Relaxed structures from a DFT study of Cu substituting for Al at the metastable form of the coincidence interface of Al-terminated θ-CuAl2(001) with Ta-terminated WC-type TaN(0001)

They can include metastable forms and reference structures, such as a clean host or a free molecule. Learned potentials proposed many of the starting structures, and made any amorphous part.

A slab (Al61Cu32N45Ta60), relaxed in r2SCAN with the first 48 atoms held:
198
Lattice="6.0007 6.0007 0 -12.0015 6.0007 0 0 0 35.87" pbc="T T F"
N 1.967 2.003 13.746
N -9.244 5.205 13.701
N -1.64 5.608 13.749
N 5.959 5.995 13.748
N -4.458 6.418 13.737
N -7.236 7.208 13.728
N -5.248 9.198 13.729
N -0.849 2.811 13.8
N -3.647 3.6 13.75
N 3.955 4.006 13.758
N -6.449 4.395 13.77
N 1.171 4.793 13.791
N 3.167 6.791 13.792
N 0.359 7.603 13.777
N -2.434 8.411 13.771
Ta -2.058 4.021 15.233
Ta -4.83 4.807 15.187
Ta -7.667 5.622 15.172
Ta -0.032 5.969 15.22
Ta -10.415 6.375 15.155
Ta -2.847 6.792 15.186
Ta 1.994 7.993 15.224
Ta -8.406 8.381 15.191
Ta -3.663 9.628 15.174
Ta -6.42 10.367 15.196
Ta -1.217 1.165 15.271
Ta 0.796 3.179 15.269
Ta 2.786 5.175 15.32
Ta -5.641 7.603 15.251
Ta -0.816 8.777 15.311
Cu -6.507 4.689 17.241
Cu -2.725 8.471 17.238
Cu -9.609 7.434 17.337
Cu -5.468 11.582 17.341
Cu -2.266 2.542 17.418
Cu -0.575 4.23 17.422
Al -4.4 3.554 17.631
Al -8.997 4.958 17.6
Al -4.42 6.395 17.588
Al -1.588 6.365 17.612
Al 1.157 6.792 17.597
Al -7.696 9.639 17.56
Al -7.13 7.01 17.697
Al -5.054 9.099 17.7
Al 0.059 1.906 17.804
Al 1.781 4.058 17.799
Al 3.898 6.176 17.794
Al -0.806 8.773 18.719
Ta -1.244 1.205 6.514
Ta 0.756 3.206 6.514
Ta -2.042 4.003 6.514
Ta -4.841 4.802 6.507
Ta 2.757 5.206 6.514
Ta -7.642 5.603 6.5
Ta -0.041 6.003 6.515
Ta -10.445 6.406 6.503
Ta -2.84 6.802 6.507
Ta -5.642 7.604 6.5
Ta 1.959 8.003 6.515
Ta -8.445 8.406 6.504
Ta -0.84 8.802 6.508
Ta -3.642 9.604 6.5
Ta -6.445 10.406 6.504
N 1.955 2.007 7.98
N -0.843 2.805 7.99
N -3.642 3.603 7.987
N 3.955 4.007 7.981
N -6.442 4.402 7.979
N 1.157 4.805 7.99
N -9.245 5.205 7.973
N -1.641 5.603 7.987
N 5.955 6.007 7.98
N -4.442 6.403 7.978
N 3.157 6.805 7.99
N -7.245 7.206 7.973
N 0.359 7.604 7.988
N -2.441 8.404 7.979
N -5.245 9.206 7.974
Ta -1.239 1.2 9.416
Ta 0.762 3.2 9.416
Ta -2.037 3.998 9.415
Ta -4.837 4.797 9.406
Ta 2.762 5.2 9.417
Ta -7.637 5.598 9.396
Ta -0.036 5.998 9.416
Ta -10.44 6.4 9.399
Ta -2.836 6.798 9.406
Ta -5.637 7.599 9.397
Ta 1.964 7.998 9.416
Ta -8.439 8.401 9.401
Ta -0.836 8.798 9.41
Ta -3.637 9.599 9.396
Ta -6.439 10.401 9.402
N -9.241 5.202 10.846
N 1.957 2.007 10.859
N -0.841 2.802 10.879
N -3.64 3.599 10.87
N 3.957 4.005 10.863
N -6.441 4.398 10.861
N 1.161 4.802 10.88
N -1.638 5.602 10.87
N 5.955 6.005 10.86
N -4.441 6.402 10.858
N 3.16 6.801 10.881
N -7.241 7.203 10.851
N 0.36 7.602 10.875
N -2.436 8.402 10.861
N -5.242 9.202 10.851
Ta -1.239 1.201 12.338
Ta 0.761 3.2 12.336
Ta -2.037 3.999 12.325
Ta -4.84 4.798 12.311
Ta 2.763 5.2 12.34
Ta -7.637 5.597 12.295
Ta -0.035 6 12.329
Ta -10.441 6.402 12.293
Ta -2.836 6.801 12.311
Ta -5.639 7.6 12.303
Ta 1.962 7.997 12.33
Ta -8.439 8.402 12.305
Ta -0.837 8.799 12.333
Ta -3.636 9.598 12.295
Ta -6.441 10.401 12.306
Cu -3.443 1.901 19.338
Cu -8.812 8.331 19.337
Cu -6.39 10.774 19.306
Cu -5.942 5.175 19.449
Cu 0.038 5.391 19.359
Cu -3.206 7.886 19.441
Al -1.937 3.885 19.857
Al -10.263 6.226 19.883
Al -1.148 1.069 20.348
Al 0.895 3.11 20.391
Al -8.298 4.276 20.604
Al -5.143 9.047 20.613
Al 3.768 4.203 20.735
Al -3.884 5.837 20.715
Al 1.915 6.039 20.737
Al -7.059 7.107 20.664
Al -5.163 3.078 20.751
Al -1.122 7.124 20.752
Cu -6.047 11.171 21.636
Cu -3.071 2.15 21.687
Cu -0.174 5.056 21.729
Cu -9.161 8.043 21.688
Cu -6.138 5.09 21.837
Cu -3.151 8.101 21.806
Al 0.838 1.177 22.889
Al -1.072 3.051 22.909
Al 1.889 4.117 22.942
Al 3.864 6.088 22.902
Al -7.052 9.032 22.904
Al -4.047 10.202 22.915
Al -4.071 4.165 23.022
Al -8.158 6.047 23.021
Al -2.193 6.033 23.024
Al -5.181 7.092 22.999
Al 0.791 7.145 22.98
Al -1.135 9.085 23.011
Cu -6.12 11.15 24.033
Cu -3.108 2.072 24.098
Cu -9.118 8.102 24.122
Cu -0.136 5.097 24.174
Cu -3.158 8.092 24.204
Cu -6.161 5.065 24.325
Al -5.235 9.126 25.108
Al -5.157 2.958 25.179
Al 3.85 4.144 25.185
Al -10.041 6.066 25.247
Al -1.059 1.17 25.277
Al 0.837 3.049 25.28
Al -2.152 4.13 25.262
Al -4.087 5.984 25.346
Al 1.896 6.047 25.268
Al -7.076 7.144 25.327
Al -1.166 7.106 25.334
Al -2.264 10.071 25.438
Cu -6.144 11.1 26.477
Cu -3.183 2.054 26.609
Cu -3.544 8.072 26.599
Cu -8.971 8.174 26.698
Cu -0.11 5.233 26.784
Cu -6.216 4.529 26.889
Cu -6.204 8.598 27.299
Al -1.107 3.043 27.55
Al -3.787 4.202 27.494
Al 0.298 7.854 27.529
Al 0.944 1.026 27.593
Al -8.217 5.957 27.554
Al -4.283 10.261 27.736
Al -2.257 6.331 27.828
Cu 4.484 6.635 27.76
Al 1.44 3.621 27.906
Al 4.063 4.207 27.948
Al -5.173 6.443 27.919
Al 2.138 6.117 28.037
Al -1.88 9.188 28.168
Al -3.941 8.149 29.359

A slab (Al61Cu32N45Ta60), relaxed in r2SCAN with the first 48 atoms held:
198
Lattice="6.0007 6.0007 0 -12.0015 6.0007 0 0 0 35.87" pbc="T T F"
N 1.967 2.003 13.746
N -9.244 5.205 13.701
N -1.64 5.608 13.749
N 5.959 5.995 13.748
N -4.458 6.418 13.737
N -7.236 7.208 13.728
N -5.248 9.198 13.729
N -0.849 2.811 13.8
N -3.647 3.6 13.75
N 3.955 4.006 13.758
N -6.449 4.395 13.77
N 1.171 4.793 13.791
N 3.167 6.791 13.792
N 0.359 7.603 13.777
N -2.434 8.411 13.771
Ta -2.058 4.021 15.233
Ta -4.83 4.807 15.187
Ta -7.667 5.622 15.172
Ta -0.032 5.969 15.22
Ta -10.415 6.375 15.155
Ta -2.847 6.792 15.186
Ta 1.994 7.993 15.224
Ta -8.406 8.381 15.191
Ta -3.663 9.628 15.174
Ta -6.42 10.367 15.196
Ta -1.217 1.165 15.271
Ta 0.796 3.179 15.269
Ta 2.786 5.175 15.32
Ta -5.641 7.603 15.251
Ta -0.816 8.777 15.311
Cu -6.507 4.689 17.241
Cu -2.725 8.471 17.238
Cu -9.609 7.434 17.337
Cu -5.468 11.582 17.341
Cu -2.266 2.542 17.418
Cu -0.575 4.23 17.422
Al -4.4 3.554 17.631
Al -8.997 4.958 17.6
Al -4.42 6.395 17.588
Al -1.588 6.365 17.612
Al 1.157 6.792 17.597
Al -7.696 9.639 17.56
Al -7.13 7.01 17.697
Al -5.054 9.099 17.7
Al 0.059 1.906 17.804
Al 1.781 4.058 17.799
Al 3.898 6.176 17.794
Al -0.806 8.773 18.719
Ta -1.244 1.205 6.514
Ta 0.756 3.206 6.514
Ta -2.042 4.003 6.514
Ta -4.841 4.802 6.507
Ta 2.757 5.206 6.514
Ta -7.642 5.603 6.5
Ta -0.041 6.003 6.515
Ta -10.445 6.406 6.503
Ta -2.84 6.802 6.507
Ta -5.642 7.604 6.5
Ta 1.959 8.003 6.515
Ta -8.445 8.406 6.504
Ta -0.84 8.802 6.508
Ta -3.642 9.604 6.5
Ta -6.445 10.406 6.504
N 1.955 2.007 7.98
N -0.843 2.805 7.99
N -3.642 3.603 7.987
N 3.955 4.007 7.981
N -6.442 4.402 7.979
N 1.157 4.805 7.99
N -9.245 5.205 7.973
N -1.641 5.603 7.987
N 5.955 6.007 7.98
N -4.442 6.403 7.978
N 3.157 6.805 7.99
N -7.245 7.206 7.973
N 0.359 7.604 7.988
N -2.441 8.404 7.979
N -5.245 9.206 7.974
Ta -1.239 1.2 9.416
Ta 0.762 3.2 9.416
Ta -2.037 3.998 9.415
Ta -4.837 4.797 9.405
Ta 2.762 5.2 9.417
Ta -7.637 5.598 9.396
Ta -0.036 5.998 9.416
Ta -10.44 6.4 9.399
Ta -2.836 6.798 9.405
Ta -5.637 7.599 9.397
Ta 1.964 7.998 9.416
Ta -8.439 8.401 9.401
Ta -0.836 8.798 9.41
Ta -3.637 9.599 9.396
Ta -6.439 10.401 9.402
N -9.241 5.202 10.846
N 1.957 2.007 10.859
N -0.841 2.802 10.879
N -3.64 3.599 10.87
N 3.957 4.005 10.863
N -6.441 4.398 10.861
N 1.161 4.802 10.88
N -1.638 5.602 10.87
N 5.955 6.005 10.86
N -4.441 6.402 10.858
N 3.16 6.801 10.881
N -7.241 7.203 10.851
N 0.36 7.602 10.875
N -2.436 8.402 10.861
N -5.242 9.202 10.851
Ta -1.239 1.201 12.338
Ta 0.761 3.2 12.336
Ta -2.037 3.999 12.325
Ta -4.84 4.798 12.311
Ta 2.763 5.2 12.34
Ta -7.637 5.597 12.295
Ta -0.035 6 12.329
Ta -10.441 6.402 12.293
Ta -2.837 6.801 12.311
Ta -5.639 7.6 12.303
Ta 1.962 7.997 12.33
Ta -8.439 8.402 12.305
Ta -0.837 8.799 12.333
Ta -3.636 9.598 12.295
Ta -6.441 10.401 12.306
Cu -3.449 1.904 19.34
Cu -8.825 8.337 19.334
Cu -6.388 10.785 19.314
Cu -5.949 5.194 19.448
Cu 0.034 5.407 19.35
Cu -3.222 7.898 19.442
Al -1.931 3.879 19.846
Al -10.27 6.228 19.895
Al -1.156 1.072 20.361
Al 0.884 3.12 20.377
Al -8.305 4.274 20.602
Al -5.15 9.068 20.625
Al -5.169 3.095 20.749
Al 3.759 4.21 20.725
Al -3.879 5.835 20.715
Al 1.906 6.045 20.744
Al -7.078 7.127 20.658
Al -1.129 7.142 20.755
Cu -3.087 2.158 21.689
Cu -0.198 5.059 21.709
Cu -9.19 8.05 21.679
Cu -6.073 11.168 21.662
Cu -6.151 5.11 21.828
Cu -3.162 8.115 21.808
Al 0.81 1.172 22.89
Al -1.091 3.053 22.904
Al 1.865 4.139 22.93
Al 3.847 6.099 22.92
Al -7.081 9.057 22.914
Al -4.076 10.209 22.944
Al -4.096 4.172 23.038
Al -8.19 6.069 23.009
Al -2.22 6.054 23.025
Al -5.185 7.119 22.982
Al 0.777 7.175 22.972
Al -1.136 9.101 23.014
Cu -3.132 2.108 24.102
Cu -0.17 5.112 24.139
Cu -9.153 8.138 24.103
Cu -6.147 11.146 24.092
Cu -3.182 8.126 24.209
Cu -6.156 5.121 24.279
Al -2.177 4.156 25.249
Al 3.785 4.192 25.203
Al -5.255 9.094 25.155
Al -1.1 1.152 25.295
Al -5.18 3.032 25.274
Al 0.777 3.062 25.275
Al -10.079 6.098 25.253
Al 1.827 6.106 25.251
Al -7.141 7.171 25.313
Al -1.149 7.16 25.279
Al -8.233 4.168 25.402
Al -4.097 6.041 25.409
Cu -3.219 2.035 26.604
Cu -3.404 8.128 26.607
Cu -9.116 8.191 26.62
Cu -6.136 11.008 26.573
Cu -0.114 5.135 26.712
Cu -6.095 4.947 26.768
Cu 0.277 7.631 27.24
Al -1.158 2.999 27.546
Al -3.749 4.163 27.503
Al 0.875 1.007 27.596
Al -8.131 6.107 27.588
Al -6.104 8.549 27.621
Cu 4.406 6.581 27.735
Al -4.039 10.368 27.694
Al -2.012 6.41 27.817
Al -1.487 9.231 27.948
Al 1.36 3.581 27.953
Al 3.917 4.199 27.954
Al 2.008 6.135 28.016
Al -4.73 6.404 28.22
Al -3.58 8.371 29.355

A slab (Al61Cu32N45Ta60), relaxed in r2SCAN with the first 48 atoms held:
198
Lattice="6.0007 6.0007 0 -12.0015 6.0007 0 0 0 35.87" pbc="T T F"
N 1.967 2.003 13.746
N -9.244 5.205 13.701
N -1.64 5.608 13.749
N 5.959 5.995 13.748
N -4.458 6.418 13.737
N -7.236 7.208 13.728
N -5.248 9.198 13.729
N -0.849 2.811 13.8
N -3.647 3.6 13.75
N 3.955 4.006 13.758
N -6.449 4.395 13.77
N 1.171 4.793 13.791
N 3.167 6.791 13.792
N 0.359 7.603 13.777
N -2.434 8.411 13.771
Ta -2.058 4.021 15.233
Ta -4.83 4.807 15.187
Ta -7.667 5.622 15.172
Ta -0.032 5.969 15.22
Ta -10.415 6.375 15.155
Ta -2.847 6.792 15.186
Ta 1.994 7.993 15.224
Ta -8.406 8.381 15.191
Ta -3.663 9.628 15.174
Ta -6.42 10.367 15.196
Ta -1.217 1.165 15.271
Ta 0.796 3.179 15.269
Ta 2.786 5.175 15.32
Ta -5.641 7.603 15.251
Ta -0.816 8.777 15.311
Cu -6.507 4.689 17.241
Cu -2.725 8.471 17.238
Cu -9.609 7.434 17.337
Cu -5.468 11.582 17.341
Cu -2.266 2.542 17.418
Cu -0.575 4.23 17.422
Al -4.4 3.554 17.631
Al -8.997 4.958 17.6
Al -4.42 6.395 17.588
Al -1.588 6.365 17.612
Al 1.157 6.792 17.597
Al -7.696 9.639 17.56
Al -7.13 7.01 17.697
Al -5.054 9.099 17.7
Al 0.059 1.906 17.804
Al 1.781 4.058 17.799
Al 3.898 6.176 17.794
Al -0.806 8.773 18.719
Ta -1.244 1.205 6.514
Ta 0.756 3.206 6.513
Ta -2.042 4.003 6.514
Ta -4.841 4.802 6.507
Ta 2.757 5.206 6.514
Ta -7.642 5.603 6.5
Ta -0.041 6.003 6.515
Ta -10.445 6.406 6.503
Ta -2.84 6.802 6.507
Ta -5.642 7.604 6.5
Ta 1.959 8.003 6.515
Ta -8.445 8.406 6.504
Ta -0.84 8.802 6.508
Ta -3.642 9.604 6.5
Ta -6.445 10.406 6.504
N 1.955 2.007 7.98
N -0.843 2.805 7.989
N -3.642 3.602 7.987
N 3.955 4.007 7.981
N -6.442 4.402 7.979
N 1.157 4.805 7.99
N -9.245 5.205 7.973
N -1.641 5.603 7.987
N 5.955 6.007 7.98
N -4.442 6.403 7.978
N 3.157 6.805 7.99
N -7.245 7.206 7.973
N 0.359 7.604 7.988
N -2.441 8.404 7.979
N -5.245 9.206 7.973
Ta -1.239 1.199 9.416
Ta 0.762 3.2 9.416
Ta -2.037 3.998 9.415
Ta -4.837 4.797 9.405
Ta 2.762 5.2 9.417
Ta -7.637 5.598 9.396
Ta -0.036 5.998 9.416
Ta -10.44 6.4 9.399
Ta -2.836 6.798 9.405
Ta -5.637 7.599 9.397
Ta 1.964 7.998 9.416
Ta -8.439 8.401 9.401
Ta -0.836 8.798 9.409
Ta -3.637 9.599 9.396
Ta -6.439 10.401 9.402
N -9.241 5.202 10.846
N 1.957 2.007 10.859
N -0.841 2.802 10.879
N -3.64 3.599 10.87
N 3.957 4.005 10.863
N -6.441 4.398 10.861
N 1.161 4.802 10.88
N -1.638 5.602 10.87
N 5.956 6.005 10.86
N -4.441 6.402 10.858
N 3.16 6.801 10.881
N -7.241 7.203 10.851
N 0.36 7.602 10.875
N -2.436 8.402 10.861
N -5.242 9.202 10.851
Ta -1.239 1.201 12.338
Ta 0.761 3.2 12.336
Ta -2.037 3.999 12.325
Ta -4.84 4.798 12.311
Ta 2.763 5.2 12.34
Ta -7.637 5.597 12.295
Ta -0.035 6 12.329
Ta -10.441 6.402 12.293
Ta -2.837 6.801 12.311
Ta -5.639 7.6 12.303
Ta 1.962 7.997 12.33
Ta -8.439 8.402 12.305
Ta -0.837 8.799 12.333
Ta -3.636 9.598 12.295
Ta -6.441 10.401 12.306
Cu -3.442 1.899 19.336
Cu -8.817 8.33 19.336
Cu -6.387 10.779 19.31
Cu -5.939 5.181 19.446
Cu 0.033 5.4 19.357
Cu -3.204 7.898 19.449
Al -1.928 3.874 19.839
Al -10.267 6.225 19.892
Al -1.143 1.068 20.358
Al 0.894 3.113 20.385
Al -8.301 4.27 20.605
Al -5.142 9.057 20.619
Al -5.159 3.079 20.747
Al 3.767 4.204 20.727
Al -3.873 5.834 20.706
Al 1.916 6.039 20.732
Al -7.06 7.114 20.659
Al -1.119 7.137 20.761
Cu -6.056 11.162 21.649
Cu -3.069 2.147 21.682
Cu -0.172 5.059 21.722
Cu -9.171 8.042 21.683
Cu -6.141 5.091 21.827
Cu -3.157 8.101 21.823
Al 0.833 1.161 22.892
Al -1.064 3.044 22.89
Al 1.887 4.122 22.942
Al 3.865 6.08 22.913
Al -7.061 9.033 22.9
Al -4.057 10.197 22.936
Al -4.061 4.175 23.002
Al -8.176 6.042 23.001
Al -2.193 6.053 23.03
Al -5.178 7.09 22.994
Al 0.792 7.152 22.975
Al -1.144 9.091 23.022
Cu -3.103 2.082 24.087
Cu -9.135 8.104 24.113
Cu -6.12 11.145 24.067
Cu -0.139 5.107 24.16
Cu -3.167 8.101 24.236
Cu -6.154 5.08 24.292
Al -5.277 9.1 25.105
Al -5.147 2.973 25.156
Al 3.851 4.132 25.193
Al -2.158 4.15 25.202
Al -1.067 1.148 25.273
Al 0.81 3.045 25.265
Al 1.903 6.04 25.255
Al -10.023 6.058 25.256
Al -7.131 7.131 25.292
Al -1.147 7.126 25.329
Al -4.124 5.996 25.401
Al -2.193 10.075 25.492
Cu -3.224 2.066 26.589
Cu -3.623 8.089 26.613
Cu -6.121 11.034 26.558
Cu -9.032 8.162 26.688
Cu -6.044 4.637 26.831
Cu -0.139 5.244 26.763
Al -1.114 3.007 27.495
Al -3.592 4.272 27.476
Al 0.881 1.041 27.581
Al 0.235 8.067 27.577
Al -6.169 8.567 27.57
Al -7.945 6.028 27.652
Cu 4.407 6.621 27.711
Al -4.056 10.419 27.704
Al 1.378 3.633 27.907
Al 3.916 4.27 27.943
Al -2.147 6.569 27.902
Cu -1.864 9.284 27.944
Al 2.002 6.187 28.016
Al -4.952 6.339 28.215
Al -3.78 8.337 29.316

A slab (Al61Cu32N45Ta60), relaxed in r2SCAN with the first 48 atoms held:
198
Lattice="6.0007 6.0007 0 -12.0015 6.0007 0 0 0 35.87" pbc="T T F"
N 1.967 2.003 13.746
N -9.244 5.205 13.701
N -1.64 5.608 13.749
N 5.959 5.995 13.748
N -4.458 6.418 13.737
N -7.236 7.208 13.728
N -5.248 9.198 13.729
N -0.849 2.811 13.8
N -3.647 3.6 13.75
N 3.955 4.006 13.758
N -6.449 4.395 13.77
N 1.171 4.793 13.791
N 3.167 6.791 13.792
N 0.359 7.603 13.777
N -2.434 8.411 13.771
Ta -2.058 4.021 15.233
Ta -4.83 4.807 15.187
Ta -7.667 5.622 15.172
Ta -0.032 5.969 15.22
Ta -10.415 6.375 15.155
Ta -2.847 6.792 15.186
Ta 1.994 7.993 15.224
Ta -8.406 8.381 15.191
Ta -3.663 9.628 15.174
Ta -6.42 10.367 15.196
Ta -1.217 1.165 15.271
Ta 0.796 3.179 15.269
Ta 2.786 5.175 15.32
Ta -5.641 7.603 15.251
Ta -0.816 8.777 15.311
Cu -6.507 4.689 17.241
Cu -2.725 8.471 17.238
Cu -9.609 7.434 17.337
Cu -5.468 11.582 17.341
Cu -2.266 2.542 17.418
Cu -0.575 4.23 17.422
Al -4.4 3.554 17.631
Al -8.997 4.958 17.6
Al -4.42 6.395 17.588
Al -1.588 6.365 17.612
Al 1.157 6.792 17.597
Al -7.696 9.639 17.56
Al -7.13 7.01 17.697
Al -5.054 9.099 17.7
Al 0.059 1.906 17.804
Al 1.781 4.058 17.799
Al 3.898 6.176 17.794
Al -0.806 8.773 18.719
Ta -1.244 1.205 6.514
Ta 0.756 3.206 6.513
Ta -2.041 4.003 6.514
Ta -4.84 4.802 6.507
Ta 2.757 5.206 6.514
Ta -7.642 5.603 6.5
Ta -0.041 6.003 6.515
Ta -10.445 6.406 6.503
Ta -2.84 6.802 6.507
Ta -5.642 7.604 6.5
Ta 1.959 8.003 6.515
Ta -8.445 8.406 6.504
Ta -0.84 8.802 6.508
Ta -3.642 9.604 6.5
Ta -6.445 10.406 6.504
N 1.955 2.007 7.98
N -0.843 2.804 7.989
N -3.642 3.602 7.987
N 3.955 4.007 7.981
N -6.442 4.402 7.979
N 1.157 4.805 7.99
N -9.245 5.205 7.973
N -1.641 5.603 7.987
N 5.955 6.007 7.98
N -4.442 6.403 7.978
N 3.157 6.805 7.99
N -7.245 7.206 7.973
N 0.358 7.604 7.988
N -2.441 8.404 7.979
N -5.245 9.206 7.973
Ta -1.239 1.199 9.416
Ta 0.762 3.2 9.415
Ta -2.037 3.998 9.415
Ta -4.837 4.797 9.405
Ta 2.762 5.2 9.417
Ta -7.637 5.598 9.396
Ta -0.036 5.998 9.416
Ta -10.44 6.4 9.399
Ta -2.836 6.798 9.405
Ta -5.637 7.599 9.397
Ta 1.964 7.998 9.416
Ta -8.439 8.401 9.401
Ta -0.835 8.798 9.409
Ta -3.637 9.599 9.396
Ta -6.439 10.401 9.401
N -9.241 5.201 10.846
N 1.957 2.006 10.859
N -0.841 2.802 10.879
N -3.64 3.599 10.87
N 3.957 4.005 10.863
N -6.441 4.397 10.861
N 1.161 4.802 10.88
N -1.638 5.601 10.87
N 5.956 6.005 10.86
N -4.441 6.402 10.858
N 3.16 6.801 10.881
N -7.241 7.203 10.851
N 0.36 7.602 10.875
N -2.436 8.402 10.861
N -5.242 9.202 10.851
Ta -1.239 1.2 12.338
Ta 0.761 3.2 12.336
Ta -2.037 3.998 12.325
Ta -4.84 4.797 12.311
Ta 2.763 5.199 12.34
Ta -7.637 5.597 12.295
Ta -0.035 6 12.329
Ta -10.441 6.402 12.293
Ta -2.836 6.801 12.31
Ta -5.639 7.6 12.303
Ta 1.962 7.997 12.33
Ta -8.439 8.402 12.305
Ta -0.837 8.799 12.333
Ta -3.636 9.598 12.295
Ta -6.441 10.401 12.306
Cu -3.442 1.896 19.338
Cu -8.819 8.334 19.336
Cu -6.388 10.778 19.31
Cu -5.939 5.176 19.449
Cu 0.049 5.388 19.356
Cu -3.208 7.886 19.438
Al -1.921 3.869 19.843
Al -10.263 6.226 19.888
Al -1.144 1.065 20.357
Al 0.894 3.107 20.392
Al -8.295 4.284 20.592
Al -5.15 9.046 20.61
Al 3.77 4.2 20.736
Al -3.866 5.822 20.694
Al 1.919 6.037 20.742
Al -7.067 7.111 20.654
Al -1.113 7.119 20.741
Al -5.162 3.074 20.751
Cu -6.054 11.161 21.648
Cu -3.067 2.149 21.684
Cu -0.17 5.053 21.727
Cu -9.17 8.041 21.685
Cu -6.133 5.096 21.832
Cu -3.149 8.102 21.787
Al 0.831 1.163 22.892
Al -1.068 3.047 22.91
Al 3.867 6.081 22.913
Al -7.059 9.032 22.91
Al -4.055 10.198 22.917
Al 1.884 4.125 22.95
Al -4.061 4.168 23.012
Al -8.172 6.048 23.003
Al -2.187 6.042 23.015
Al -5.173 7.097 22.982
Al 0.793 7.145 22.981
Al -1.123 9.087 22.994
Cu -3.11 2.077 24.095
Cu -9.126 8.107 24.117
Cu -6.116 11.131 24.064
Cu -0.153 5.109 24.179
Cu -3.156 8.103 24.153
Cu -6.146 5.087 24.297
Al -5.226 9.09 25.138
Al -5.154 2.981 25.18
Al -2.179 4.156 25.224
Al 3.829 4.156 25.189
Al -10.047 6.069 25.248
Al -1.064 1.147 25.275
Al 0.806 3.05 25.275
Al 1.877 6.046 25.269
Al -1.16 7.13 25.338
Al -7.104 7.151 25.303
Al -8.194 4.115 25.44
Al -4.147 6.038 25.453
Cu -3.343 8.132 26.491
Cu -6.134 11.026 26.53
Cu -3.203 2.027 26.597
Cu -9.049 8.173 26.661
Cu -6.114 4.696 26.829
Cu -0.137 5.24 26.804
Al -1.124 3.013 27.511
Al -3.696 4.189 27.46
Al 0.307 7.872 27.518
Al 0.896 1.024 27.579
Al -8.068 6.071 27.61
Al -6.127 8.511 27.603
Cu 4.45 6.604 27.731
Al -4.094 10.377 27.65
Al 1.384 3.607 27.921
Al 3.958 4.217 27.945
Al -2.22 6.424 27.903
Al 2.092 6.112 28.045
Al -1.757 9.308 28.2
Al -4.981 6.243 28.346
Cu -3.848 8.24 28.851
